Relaxed structures from a DFT study of these cases:
- dichlorobis(cyclopentadienyl)hafnium adsorbed on a full inhibitor layer of butanethiol (bound by BuSH → C4H9S* + ½ H2; 6.1 per nm²) on bare Cu(111)
- the reaction [C4H9S]* + HfCp2Cl2 → Cl* + [C4H9S]Hf(C5H5)2Cl (HfCp2Cl2 = dichlorobis(cyclopentadienyl)hafnium) at a full inhibitor layer of butanethiol (bound by BuSH → C4H9S* + ½ H2; 6.1 per nm²) on bare Cu(111)
- dichlorobis(cyclopentadienyl)hafnium adsorbed on a full inhibitor layer of butanethiol (bound by BuSH → C4H9S* + ½ H2; 6.1 per nm²), less one molecule per cell, on bare Cu(111)
- the reaction HfCp2Cl2 → Hf(C5H5)2Cl* + Cl* (HfCp2Cl2 = dichlorobis(cyclopentadienyl)hafnium) at a full inhibitor layer of butanethiol (bound by BuSH → C4H9S* + ½ H2; 6.1 per nm²), less one molecule per cell, on bare Cu(111)
- the reaction [C4H9S]* + HfCp2Cl2 → Cl* + [C4H9S]Hf(C5H5)2Cl (HfCp2Cl2 = dichlorobis(cyclopentadienyl)hafnium) at a full inhibitor layer of butanethiol (bound by BuSH → C4H9S* + ½ H2; 6.1 per nm²), less one molecule per cell, on bare Cu(111)

They can include metastable forms and reference structures, such as a clean host or a free molecule. Learned potentials proposed many of the starting structures, and made any amorphous part.

A slab (C46Cl2Cu108H91HfS9), relaxed in r2SCAN+rVV10 with the first 54 atoms held:
257
Lattice="13.0813 0 0 -6.5407 11.3288 0 0 0 32.5" pbc="T T F"
Cu 2.907 0 6
Cu 7.267 0 6
Cu 11.628 0 6
Cu 0.727 1.259 6
Cu 5.087 1.259 6
Cu 9.448 1.259 6
Cu -1.454 2.518 6
Cu 2.907 2.518 6
Cu 7.267 2.518 6
Cu 0.727 3.776 6
Cu 5.087 3.776 6
Cu 9.448 3.776 6
Cu -1.454 5.035 6
Cu 2.907 5.035 6
Cu 7.267 5.035 6
Cu -3.634 6.294 6
Cu 0.727 6.294 6
Cu 5.087 6.294 6
Cu -1.454 7.553 6
Cu 2.907 7.553 6
Cu 7.267 7.553 6
Cu -3.634 8.811 6
Cu 0.727 8.811 6
Cu 5.087 8.811 6
Cu -5.814 10.07 6
Cu -1.453 10.07 6
Cu 2.907 10.07 6
Cu 1.454 0 8.056
Cu 5.814 0 8.056
Cu 10.174 0 8.056
Cu -0.727 1.259 8.056
Cu 3.634 1.259 8.056
Cu 7.994 1.259 8.056
Cu 1.454 2.518 8.056
Cu 5.814 2.518 8.056
Cu 10.174 2.518 8.056
Cu -0.727 3.776 8.056
Cu 3.634 3.776 8.056
Cu 7.994 3.776 8.056
Cu -2.907 5.035 8.056
Cu 1.454 5.035 8.056
Cu 5.814 5.035 8.056
Cu -0.727 6.294 8.056
Cu 3.634 6.294 8.056
Cu 7.994 6.294 8.056
Cu -2.907 7.553 8.056
Cu 1.454 7.553 8.056
Cu 5.814 7.553 8.056
Cu -5.087 8.811 8.056
Cu -0.727 8.811 8.056
Cu 3.634 8.811 8.056
Cu -2.907 10.07 8.056
Cu 1.454 10.07 8.056
Cu 5.814 10.07 8.056
Cu 2.165 1.248 10.134
Cu 6.527 1.249 10.134
Cu 10.886 1.247 10.134
Cu -0.005 2.514 10.093
Cu 4.356 2.515 10.093
Cu 8.717 2.515 10.095
Cu 2.178 3.755 10.091
Cu 6.539 3.756 10.095
Cu 10.9 3.755 10.096
Cu -0.015 5.024 10.131
Cu 4.348 5.025 10.132
Cu 8.707 5.024 10.134
Cu -2.185 6.291 10.093
Cu 2.176 6.292 10.09
Cu 6.537 6.291 10.094
Cu -0.003 7.534 10.094
Cu 4.359 7.533 10.096
Cu 8.719 7.532 10.096
Cu -2.196 8.801 10.134
Cu 2.165 8.801 10.135
Cu 6.526 8.8 10.135
Cu -4.365 10.067 10.095
Cu -0.005 10.069 10.094
Cu 4.356 10.067 10.095
Cu -2.183 11.309 10.095
Cu 2.178 11.309 10.096
Cu 6.538 11.308 10.096
Cu 0.73 1.249 12.15
Cu 5.093 1.252 12.146
Cu 9.454 1.251 12.149
Cu -1.445 2.554 12.15
Cu 2.915 2.555 12.146
Cu 7.276 2.556 12.149
Cu 0.734 3.716 12.139
Cu 5.094 3.721 12.146
Cu 9.456 3.72 12.147
Cu -1.448 5.026 12.147
Cu 2.912 5.027 12.138
Cu 7.275 5.027 12.146
Cu -3.625 6.332 12.147
Cu 0.734 6.336 12.14
Cu 5.094 6.332 12.148
Cu -1.447 7.496 12.144
Cu 2.913 7.497 12.146
Cu 7.274 7.495 12.147
Cu -3.63 8.803 12.15
Cu 0.729 8.805 12.149
Cu -5.807 10.108 12.149
Cu -1.447 10.11 12.147
Cu 2.913 10.109 12.149
Cu -3.627 11.273 12.146
Cu 0.734 11.274 12.148
Cu 5.094 11.272 12.147
Cu 5.092 8.803 12.151
S 3.576 1.245 13.917
S 7.939 1.246 13.921
S 12.291 1.247 13.924
S 1.378 5.021 13.9
S 5.763 5.023 13.915
S 10.111 5.024 13.919
S -0.801 8.802 13.917
S 3.57 8.8 13.92
S 7.927 8.801 13.919
H 5.37 0.346 15.25
H 3.164 4.103 15.229
H 3.205 5.873 15.214
H 9.718 0.335 15.263
H 1.012 0.375 15.263
H 1.004 2.146 15.252
H 5.378 2.117 15.253
H 9.742 2.105 15.264
H -1.174 4.137 15.254
H 7.544 4.127 15.264
C 2.552 5.004 15.327
H -1.178 5.907 15.261
H 7.554 5.898 15.262
H -3.37 7.915 15.272
H 1.001 7.941 15.263
H 5.366 7.926 15.265
H -3.371 9.685 15.271
H 0.976 9.711 15.261
H 5.336 9.696 15.288
C 4.741 1.234 15.356
C 9.097 1.228 15.366
C 0.375 1.258 15.363
C -1.809 5.02 15.361
C 6.916 5.016 15.364
C -4.005 8.8 15.37
C 0.355 8.817 15.362
C 4.717 8.799 15.374
C 1.768 5.037 16.623
H 1.13 5.929 16.636
H 3.296 0.362 16.683
H 7.63 0.378 16.683
H 12.024 0.384 16.703
C 3.955 1.239 16.653
C 8.308 1.239 16.662
C -0.405 1.264 16.665
H -1.073 2.134 16.684
H 3.293 2.112 16.671
H 7.666 2.128 16.689
H 9.829 4.136 16.682
H 1.085 4.18 16.659
H 5.453 4.155 16.677
C -2.594 5.013 16.659
C 6.122 5.023 16.656
H -3.257 5.886 16.689
H 5.47 5.905 16.676
H -1.084 7.922 16.679
H 3.271 7.881 16.665
H 7.621 7.925 16.684
C -4.799 8.8 16.663
C -0.439 8.808 16.655
C 3.918 8.767 16.663
H 3.242 9.63 16.695
H -5.46 9.676 16.684
H -1.115 9.671 16.674
H 5.517 2.12 17.844
H 1.156 2.162 17.846
H 3.364 5.874 17.797
H 9.844 0.327 17.867
H 1.167 0.416 17.867
H 5.503 0.373 17.878
C 9.203 1.216 17.898
C 0.5 1.285 17.893
C 4.849 1.252 17.889
H 9.885 2.074 17.867
H -1.03 4.138 17.851
H 3.284 4.132 17.859
H 7.667 4.138 17.867
C -1.694 5.009 17.891
C 2.663 5.035 17.855
C 7.01 5.016 17.898
H -1.037 5.885 17.864
H 7.677 5.885 17.87
H -3.248 7.924 17.872
H 5.491 7.909 17.857
H 1.136 7.973 17.863
C -3.909 8.799 17.902
C 0.451 8.828 17.895
C 4.8 8.758 17.908
H -3.246 9.671 17.872
H 1.09 9.718 17.868
H 5.431 9.654 17.914
C 1.867 5.126 19.148
H 1.24 6.023 19.149
C 8.411 1.235 19.199
C -0.279 1.294 19.203
C 4.05 1.287 19.185
H 3.394 2.162 19.206
C -2.484 4.996 19.194
C 6.21 5.02 19.193
H 3.379 7.78 19.222
C 3.995 8.684 19.201
C -4.705 8.8 19.201
C -0.346 8.805 19.193
H 3.414 0.402 19.285
H 7.748 0.368 19.27
H 12.158 0.414 19.285
H 7.785 2.129 19.268
H -0.924 2.176 19.271
H 5.558 4.144 19.261
H 9.952 4.115 19.256
H 1.203 4.263 19.267
H -3.126 5.877 19.278
H 5.568 5.903 19.264
H -0.962 7.903 19.263
H 7.731 7.92 19.27
H 3.323 9.542 19.298
H -5.348 9.682 19.267
H -1.022 9.663 19.255
H 2.526 5.176 20.018
H 9.071 1.221 20.069
H 0.391 1.298 20.066
H 4.702 1.334 20.06
H -1.822 4.984 20.065
H 6.858 5.017 20.071
H 4.646 8.661 20.078
H -4.047 8.801 20.073
H 0.307 8.831 20.068
H 2.647 3.037 21.2
H 0.163 5.95 21.217
H 2.304 7.54 21.43
H 0.081 3.548 21.778
C 0.532 6.394 22.127
C 2.199 3.01 22.18
Cl 4.23 5.491 22.247
C 1.644 7.258 22.235
C 0.855 3.3 22.488
C 2.876 2.722 23.392
C -0.035 6.25 23.422
H 3.929 2.508 23.491
Hf 2.199 5.144 23.491
C 1.788 7.621 23.591
H -0.908 5.667 23.669
C 0.699 3.2 23.897
H 2.579 8.225 24.006
C 0.741 7.008 24.321
C 1.944 2.819 24.444
H -0.215 3.352 24.45
H 0.594 7.075 25.387
H 2.158 2.687 25.492
Cl 3.123 5.426 25.683

A slab (C46Cl2Cu108H91HfS9), relaxed in r2SCAN+rVV10 with the first 54 atoms held:
257
Lattice="13.0813 0 0 -6.5407 11.3288 0 0 0 32.5" pbc="T T F"
Cu 2.907 0 6
Cu 7.267 0 6
Cu 11.628 0 6
Cu 0.727 1.259 6
Cu 5.087 1.259 6
Cu 9.448 1.259 6
Cu -1.454 2.518 6
Cu 2.907 2.518 6
Cu 7.267 2.518 6
Cu 0.727 3.776 6
Cu 5.087 3.776 6
Cu 9.448 3.776 6
Cu -1.454 5.035 6
Cu 2.907 5.035 6
Cu 7.267 5.035 6
Cu -3.634 6.294 6
Cu 0.727 6.294 6
Cu 5.087 6.294 6
Cu -1.454 7.553 6
Cu 2.907 7.553 6
Cu 7.267 7.553 6
Cu -3.634 8.811 6
Cu 0.727 8.811 6
Cu 5.087 8.811 6
Cu -5.814 10.07 6
Cu -1.453 10.07 6
Cu 2.907 10.07 6
Cu 1.454 0 8.056
Cu 5.814 0 8.056
Cu 10.174 0 8.056
Cu -0.727 1.259 8.056
Cu 3.634 1.259 8.056
Cu 7.994 1.259 8.056
Cu 1.454 2.518 8.056
Cu 5.814 2.518 8.056
Cu 10.174 2.518 8.056
Cu -0.727 3.776 8.056
Cu 3.634 3.776 8.056
Cu 7.994 3.776 8.056
Cu -2.907 5.035 8.056
Cu 1.454 5.035 8.056
Cu 5.814 5.035 8.056
Cu -0.727 6.294 8.056
Cu 3.634 6.294 8.056
Cu 7.994 6.294 8.056
Cu -2.907 7.553 8.056
Cu 1.454 7.553 8.056
Cu 5.814 7.553 8.056
Cu -5.087 8.811 8.056
Cu -0.727 8.811 8.056
Cu 3.634 8.811 8.056
Cu -2.907 10.07 8.056
Cu 1.454 10.07 8.056
Cu 5.814 10.07 8.056
Cu 2.166 1.249 10.131
Cu 6.527 1.25 10.132
Cu 10.887 1.249 10.131
Cu -0.003 2.515 10.09
Cu 4.358 2.516 10.091
Cu 8.719 2.517 10.091
Cu 2.18 3.757 10.089
Cu 6.541 3.758 10.092
Cu 10.901 3.757 10.092
Cu -0.013 5.026 10.128
Cu 4.349 5.026 10.129
Cu 8.709 5.026 10.131
Cu -2.182 6.293 10.091
Cu 2.178 6.294 10.088
Cu 6.539 6.293 10.09
Cu -0.001 7.535 10.091
Cu 4.36 7.534 10.092
Cu 8.72 7.534 10.092
Cu -2.194 8.803 10.131
Cu 2.167 8.803 10.131
Cu 6.528 8.802 10.131
Cu -4.363 10.069 10.091
Cu -0.003 10.07 10.091
Cu 4.358 10.069 10.091
Cu -2.181 11.311 10.093
Cu 2.179 11.31 10.093
Cu 6.54 11.31 10.092
Cu 0.731 1.251 12.144
Cu 5.093 1.252 12.145
Cu 9.453 1.253 12.145
Cu -1.444 2.557 12.142
Cu 2.916 2.557 12.141
Cu 7.277 2.558 12.143
Cu 0.736 3.719 12.134
Cu 5.096 3.722 12.14
Cu 9.458 3.722 12.141
Cu -1.447 5.029 12.142
Cu 2.914 5.029 12.134
Cu 7.275 5.029 12.142
Cu -3.623 6.334 12.143
Cu 0.736 6.338 12.136
Cu 5.097 6.334 12.142
Cu -1.445 7.5 12.141
Cu 2.917 7.499 12.14
Cu 7.277 7.498 12.141
Cu -3.627 8.805 12.144
Cu 0.733 8.807 12.144
Cu 5.093 8.805 12.142
Cu -5.805 10.109 12.143
Cu -1.445 10.11 12.144
Cu 2.917 10.111 12.142
Cu -3.626 11.274 12.142
Cu 0.736 11.275 12.142
Cu 5.096 11.274 12.141
S 3.569 1.25 13.913
S 12.285 1.248 13.913
S 7.927 1.25 13.913
S 1.383 5.029 13.894
S 5.756 5.027 13.909
S 10.113 5.027 13.913
S -0.787 8.803 13.915
S 3.569 8.804 13.912
S 7.934 8.804 13.913
H 7.556 4.149 15.247
H 3.199 4.165 15.219
H -1.169 5.91 15.246
H 3.173 5.936 15.223
H 5.367 7.917 15.246
H 5.369 9.688 15.245
H 0.991 0.348 15.254
H 5.347 0.352 15.267
H 9.714 0.36 15.259
H 1.004 2.119 15.253
H 5.371 2.123 15.251
H 9.72 2.131 15.257
H -1.173 4.139 15.25
C 2.554 5.041 15.326
H 7.543 5.92 15.251
H -3.346 7.935 15.255
H 1.011 7.919 15.251
H -3.362 9.706 15.253
H 1.003 9.69 15.258
C 0.364 1.238 15.357
C 4.726 1.247 15.36
C 9.084 1.247 15.36
C -1.804 5.026 15.353
C 6.917 5.03 15.353
C -3.987 8.815 15.357
C 0.374 8.801 15.358
C 4.736 8.804 15.351
H 1.121 4.138 16.641
C 1.768 5.024 16.621
H 3.261 0.406 16.686
H 7.63 0.38 16.682
H 11.996 0.373 16.684
C -0.421 1.245 16.655
C 3.934 1.271 16.654
C 8.295 1.252 16.656
H -1.078 2.124 16.678
H 7.639 2.131 16.679
H 3.286 2.156 16.665
H 5.48 4.139 16.674
H 9.835 4.156 16.685
C -2.585 5.03 16.654
C 6.132 5.021 16.65
H -3.243 5.907 16.681
H 1.094 5.889 16.65
H 5.463 5.89 16.678
H -1.068 7.914 16.678
H 3.287 7.932 16.672
H 7.659 7.925 16.682
C -4.773 8.808 16.655
C -0.411 8.792 16.656
C 3.954 8.803 16.65
H -5.443 9.675 16.679
H -1.075 9.664 16.686
H 3.299 9.683 16.683
H 1.152 2.111 17.841
H 5.51 2.13 17.843
H -1.019 4.157 17.845
H 3.354 4.18 17.808
H 7.697 4.156 17.848
H -1.017 5.904 17.841
H 3.296 5.924 17.845
H 7.688 5.903 17.848
H 5.523 7.919 17.829
H 1.13 0.365 17.86
H 5.463 0.384 17.885
H 9.848 0.372 17.86
C 0.48 1.246 17.887
C 9.192 1.249 17.891
C 4.826 1.276 17.892
H 9.858 2.119 17.855
C -1.679 5.031 17.882
C 2.663 5.029 17.854
C 7.03 5.026 17.884
H 1.152 7.92 17.855
H -3.199 7.958 17.852
C -3.874 8.821 17.888
C 0.487 8.792 17.89
C 4.854 8.785 17.882
H -3.226 9.705 17.855
H 1.145 9.668 17.859
H 5.507 9.666 17.87
C 1.868 4.969 19.15
C -0.303 1.269 19.193
C 4.03 1.332 19.19
C 8.403 1.257 19.194
H 3.403 2.229 19.221
H 1.254 4.063 19.183
C -2.459 5.036 19.19
C 6.243 5.023 19.187
H 1.19 5.826 19.237
H 3.424 7.855 19.212
C 4.064 8.742 19.184
C -4.66 8.807 19.192
C -0.3 8.788 19.194
H 7.753 0.38 19.266
H 12.124 0.396 19.277
H 3.368 0.466 19.287
H 7.764 2.143 19.264
H -0.938 2.158 19.257
H 5.6 4.141 19.262
H 9.98 4.154 19.271
H -3.102 5.917 19.264
H 5.594 5.9 19.263
H -0.933 7.897 19.27
H 7.79 7.916 19.263
H 3.415 9.618 19.285
H -5.318 9.678 19.266
H -0.959 9.659 19.259
H 2.529 4.965 20.019
H 0.363 1.271 20.06
H 9.065 1.254 20.062
H 4.688 1.354 20.062
H -1.789 5.038 20.055
H 6.901 5.024 20.058
H 4.724 8.707 20.054
H -3.996 8.816 20.059
H 0.361 8.805 20.063
H 2.366 7.236 21.147
H 0.242 4.043 21.322
H 2.58 2.752 21.487
H -0.106 6.429 21.798
C 1.937 7.237 22.136
C 0.696 3.671 22.227
Cl 4.268 5.039 22.235
C 1.916 2.965 22.309
C 0.645 6.792 22.483
C 2.596 7.644 23.323
H 3.615 7.991 23.392
C 0.16 3.769 23.539
Hf 2.23 5.16 23.508
C 2.152 2.653 23.665
H -0.775 4.235 23.808
C 0.506 6.913 23.892
H 3.029 2.166 24.062
C 1.058 3.138 24.423
C 1.705 7.463 24.399
H -0.371 6.665 24.47
H 1.922 7.652 25.437
H 0.957 3.075 25.495
Cl 3.223 5.061 25.685

A slab (C46Cl2Cu108H91HfS9), relaxed in r2SCAN+rVV10 with the first 54 atoms held:
257
Lattice="13.0813 0 0 -6.5407 11.3288 0 0 0 32.5" pbc="T T F"
Cu 2.907 0 6
Cu 7.267 0 6
Cu 11.628 0 6
Cu 0.727 1.259 6
Cu 5.087 1.259 6
Cu 9.448 1.259 6
Cu -1.454 2.518 6
Cu 2.907 2.518 6
Cu 7.267 2.518 6
Cu 0.727 3.776 6
Cu 5.087 3.776 6
Cu 9.448 3.776 6
Cu -1.454 5.035 6
Cu 2.907 5.035 6
Cu 7.267 5.035 6
Cu -3.634 6.294 6
Cu 0.727 6.294 6
Cu 5.087 6.294 6
Cu -1.454 7.553 6
Cu 2.907 7.553 6
Cu 7.267 7.553 6
Cu -3.634 8.811 6
Cu 0.727 8.811 6
Cu 5.087 8.811 6
Cu -5.814 10.07 6
Cu -1.453 10.07 6
Cu 2.907 10.07 6
Cu 1.454 0 8.056
Cu 5.814 0 8.056
Cu 10.174 0 8.056
Cu -0.727 1.259 8.056
Cu 3.634 1.259 8.056
Cu 7.994 1.259 8.056
Cu 1.454 2.518 8.056
Cu 5.814 2.518 8.056
Cu 10.174 2.518 8.056
Cu -0.727 3.776 8.056
Cu 3.634 3.776 8.056
Cu 7.994 3.776 8.056
Cu -2.907 5.035 8.056
Cu 1.454 5.035 8.056
Cu 5.814 5.035 8.056
Cu -0.727 6.294 8.056
Cu 3.634 6.294 8.056
Cu 7.994 6.294 8.056
Cu -2.907 7.553 8.056
Cu 1.454 7.553 8.056
Cu 5.814 7.553 8.056
Cu -5.087 8.811 8.056
Cu -0.727 8.811 8.056
Cu 3.634 8.811 8.056
Cu -2.907 10.07 8.056
Cu 1.454 10.07 8.056
Cu 5.814 10.07 8.056
Cu 6.518 1.248 10.136
Cu 2.168 1.263 10.139
Cu 10.892 1.252 10.134
Cu 0.004 2.526 10.094
Cu 4.342 2.535 10.125
Cu 8.717 2.515 10.089
Cu 2.152 3.753 10.102
Cu 6.528 3.75 10.099
Cu 10.908 3.757 10.097
Cu -0.021 5 10.11
Cu 4.345 5.026 10.118
Cu 8.716 5.025 10.108
Cu -2.174 6.284 10.101
Cu 2.174 6.29 10.081
Cu 6.534 6.302 10.096
Cu 0.002 7.524 10.091
Cu 4.366 7.522 10.104
Cu 8.728 7.528 10.099
Cu -2.193 8.807 10.133
Cu 2.169 8.802 10.127
Cu 6.532 8.807 10.132
Cu -4.36 10.071 10.089
Cu -0.003 10.067 10.101
Cu 4.364 10.071 10.098
Cu -2.177 11.314 10.098
Cu 2.179 11.313 10.095
Cu 6.542 11.321 10.096
Cu 0.729 1.289 12.124
Cu 9.447 1.255 12.143
Cu -1.427 2.574 12.116
Cu 7.279 2.573 12.148
Cu 9.468 3.732 12.138
Cu 2.906 5.025 12.092
Cu 7.288 5.026 12.088
Cu 0.705 6.267 12.106
Cu -1.452 7.505 12.127
Cu 2.908 7.483 12.128
Cu -3.638 8.808 12.145
Cu 0.735 8.779 12.143
Cu 5.093 8.787 12.147
Cu -5.807 10.119 12.133
Cu 2.912 10.112 12.136
Cu -3.635 11.292 12.134
Cu 0.729 11.271 12.144
Cu 5.088 1.28 12.153
Cu 2.869 2.606 12.18
Cu 5.12 3.768 12.195
Cu -1.449 5.03 12.155
Cu -3.621 6.324 12.165
Cu 5.12 6.291 12.189
Cu 7.276 7.484 12.151
Cu -1.457 10.116 12.164
Cu 5.091 11.272 12.155
S 1.238 4.644 13.565
S 3.573 1.23 13.908
S 7.913 1.262 13.915
S 12.329 1.274 13.877
S -0.745 8.819 13.917
S 3.535 8.806 13.9
S 7.889 8.795 13.909
S 10.066 5.011 13.961
S 5.192 5.036 14.087
H 2.556 6.208 14.85
H 7.279 4.152 14.968
H 7.273 5.924 14.978
H -1.015 4.256 15.098
C 1.738 5.526 15.095
H -1.185 6.028 15.136
H 0.905 0.188 15.24
H 5.432 0.436 15.219
H 9.729 2.156 15.218
C 6.674 5.034 15.196
H -3.453 7.763 15.216
H -3.33 9.53 15.246
H 5.366 9.637 15.231
H 9.711 0.384 15.254
C 0.363 1.132 15.346
C 9.089 1.279 15.344
H 1.084 1.948 15.264
H 5.232 2.191 15.347
C -1.712 5.08 15.276
H 5.262 7.868 15.277
H 1.136 8.301 15.335
C -4.022 8.69 15.337
H 0.825 10.035 15.272
C 4.702 1.234 15.376
H 0.881 6.12 15.424
C 4.682 8.793 15.353
C 0.352 9.056 15.39
H 2.97 3.926 15.786
C 2.158 4.552 16.174
H 1.321 3.887 16.421
H 3.38 0.094 16.63
C -0.44 1.2 16.632
C 8.309 1.315 16.645
H -1.042 2.117 16.636
C -2.37 4.991 16.637
C 6.181 5.026 16.634
H 7.549 7.9 16.639
C -4.806 8.721 16.636
C 3.893 8.866 16.647
H 11.926 0.37 16.664
H 7.627 0.458 16.682
C 3.919 1.049 16.663
H 3.147 1.822 16.733
H 7.668 2.205 16.658
H 10.122 4.068 16.688
H -3.091 5.81 16.738
H -1.041 8.016 16.652
H 3.168 8.047 16.675
C -0.464 8.95 16.664
H -5.399 9.643 16.68
H -1.206 9.756 16.684
H 3.301 9.789 16.666
H 5.548 4.142 16.784
H 5.528 5.894 16.785
H 3.46 5.94 17.159
C 2.625 5.286 17.423
H 7.945 4.191 17.557
H 7.901 5.937 17.553
H -0.68 4.199 17.719
C 7.278 5.048 17.692
H 5.589 0.328 17.815
H 1.158 1.999 17.819
H 9.908 2.143 17.825
C -1.392 5.03 17.807
H -0.793 5.949 17.763
H 1.826 5.929 17.809
H -3.315 7.712 17.819
H 5.42 7.905 17.82
H -3.189 9.451 17.849
H 1.061 0.259 17.861
H 9.827 0.4 17.866
C 4.81 1.092 17.902
C 0.448 1.167 17.873
C 9.206 1.304 17.878
H 5.35 2.047 17.932
H 1.081 8.148 17.93
C -3.913 8.63 17.868
C 4.788 8.799 17.882
C 0.393 9.001 17.925
H 5.48 9.649 17.878
H 1.029 9.894 17.898
H 3.811 3.603 18.142
C 3.074 4.321 18.502
H 2.21 3.683 18.826
C -2.117 4.951 19.146
C 6.708 5.04 19.105
C 4.038 0.888 19.201
C -0.334 1.248 19.178
C 8.421 1.371 19.181
H -0.927 2.166 19.224
H 7.817 2.282 19.228
H 10.351 4.047 19.205
H 7.681 7.831 19.232
H 3.338 7.904 19.234
C -4.698 8.666 19.172
C 4 8.775 19.186
C -0.438 8.997 19.2
H -1.12 9.849 19.228
H -3.016 11.251 19.206
H 12.055 0.406 19.276
H 7.738 0.522 19.276
H 3.271 1.653 19.342
H 6.123 4.133 19.289
H 3.578 4.849 19.342
H -2.786 5.807 19.278
H 6.046 5.898 19.263
H -1.041 8.087 19.271
H -5.28 9.589 19.257
H 3.369 9.664 19.284
H 7.497 5.086 19.86
H 0.333 1.235 20.044
H 9.085 1.366 20.049
H -1.412 4.943 19.979
H -4.035 8.61 20.039
H 4.698 0.919 20.07
H 4.666 8.741 20.053
H 0.195 9.04 20.089
Cu 2.152 4.399 20.525
Cl 1.027 6.266 20.756
H 4.336 6.179 21.469
H 2.889 8.344 22.169
Cl 2.434 3.225 22.314
H -1.347 5.548 22.367
C 3.961 6.399 22.457
C 3.206 7.553 22.83
Hf 1.759 5.604 23.15
H -0.391 3.26 23.334
C -0.761 5.441 23.266
C 4.185 5.626 23.63
H 4.711 4.686 23.678
C -0.257 4.235 23.775
H -0.55 7.551 23.965
C -0.306 6.506 24.086
C 2.961 7.471 24.219
C 3.56 6.281 24.709
H 2.403 8.186 24.803
C 0.522 4.523 24.933
C 0.464 5.931 25.14
H 1.006 3.798 25.57
H 3.527 5.927 25.728
H 0.903 6.465 25.967
